Relaxed structures: K0.5Ag0.5TaO3/PbTiO3 on SrTiO3(001)

Each layer is strained to the substrate's lattice, and an alloy is one ordered cell. In a superlattice, the layers' middles were held while the interfaces relaxed.

A superlattice of the two layers (Ag6K5O72Pb13Ta11Ti13), relaxed in r2SCAN:
120
Lattice="5.524 0 0 0 5.524 0 0 -0.0022 47.73" pbc="T T T"
Ti 2.707 2.702 0.1
O 4.198 4.097 0.084
Ta 5.498 5.48 0.07
Ag 5.515 2.743 1.95
O 0.076 0.112 2.016
O 2.648 2.701 2.008
K 2.773 5.5 1.969
O 4.284 4.006 3.84
O 4.011 1.243 3.991
Ta 2.758 2.764 3.988
O 1.52 4.281 4
Ta 5.518 5.519 4.024
O 1.251 1.51 4.161
K 2.74 0.023 5.995
O 2.904 2.846 5.994
Ag 5.504 2.767 5.989
O 5.435 5.383 5.997
O 1.26 1.502 7.811
Ta 0 0 7.987
O 4.018 1.256 7.987
Ta 2.762 2.762 7.987
O 1.506 4.268 7.987
O 4.264 4.022 8.164
O 0.089 0.143 9.984
Ag 0.015 2.747 9.984
O 2.619 2.673 9.984
K 2.783 5.503 9.984
O 4.264 4.022 11.804
Ta 0 0 11.981
O 4.018 1.256 11.981
Ta 2.762 2.762 11.981
O 1.506 4.268 11.981
O 1.26 1.502 12.157
K 2.741 0.021 13.978
Ag 5.509 2.777 13.978
O 2.905 2.851 13.978
O 5.435 5.381 13.978
O 1.261 1.504 15.791
Ta 0.004 0 15.973
O 4.02 1.261 15.972
Ta 2.765 2.761 15.973
O 1.504 4.268 15.972
O 4.262 4.027 16.148
O 0.091 0.155 17.967
Ag 0.02 2.741 17.964
O 2.612 2.679 17.968
K 2.793 5.495 17.955
O 4.317 3.977 19.767
O 3.964 1.204 19.988
Ta 2.765 2.735 19.969
O 1.581 4.344 19.99
Ta 0.009 5.503 19.967
O 1.209 1.562 20.129
O 2.89 2.904 21.94
O 5.433 5.408 21.939
Ag 5.503 2.718 22.099
Pb 2.762 5.424 22.141
O 1.329 1.48 23.841
Ti 2.755 2.654 23.942
O 1.446 4.26 23.949
Ti 5.513 5.417 23.94
O 4.107 1.393 23.962
O 4.137 4.193 24.039
O 0.054 0.113 25.922
Pb 5.513 2.555 25.905
O 2.714 2.814 25.919
Pb 2.749 5.313 25.944
O 1.387 1.423 27.946
O 4.194 1.479 27.898
Ti 2.755 2.652 27.91
O 1.381 4.188 27.92
O 4.103 4.234 27.876
Ti 5.522 5.421 27.908
O 5.511 0.052 29.892
Pb 5.513 2.623 29.891
O 2.782 2.829 29.893
Pb 2.754 5.383 29.899
Ti 0 -0.001 31.874
O 4.038 1.275 31.877
O 1.276 1.485 31.872
Ti 2.762 2.761 31.874
O 4.248 4.037 31.877
O 1.486 4.247 31.872
O 0.004 -0.001 33.856
Pb 2.762 -0.001 33.856
Pb 0 2.761 33.856
O 2.758 2.761 33.856
Ti 0 -0.001 35.838
O 1.486 1.275 35.841
O 4.248 1.485 35.836
Ti 2.762 2.761 35.838
O 1.276 4.037 35.841
O 4.038 4.247 35.836
Pb 2.762 -0.001 37.82
O 5.52 -0.001 37.82
Pb 0 2.761 37.82
O 2.766 2.761 37.82
O 4.113 1.365 39.813
O 1.318 1.496 39.776
Ti 2.721 2.69 39.81
O 4.232 4.113 39.797
O 1.493 4.276 39.791
Ti 5.493 5.454 39.785
O 0.069 0.075 41.782
Pb 5.404 2.594 41.774
O 2.79 2.835 41.774
Pb 2.654 5.343 41.775
O 4.157 4.199 43.727
Ti 5.475 5.441 43.737
O 1.409 1.414 43.8
O 4.217 1.463 43.753
Ti 2.711 2.676 43.801
O 1.432 4.212 43.77
Pb 5.385 2.622 45.724
O 2.861 2.86 45.728
Pb 2.659 5.357 45.71
O 0 0.024 45.752
O 1.382 1.429 47.637
O 4.139 1.388 47.699
O 1.471 4.207 47.676
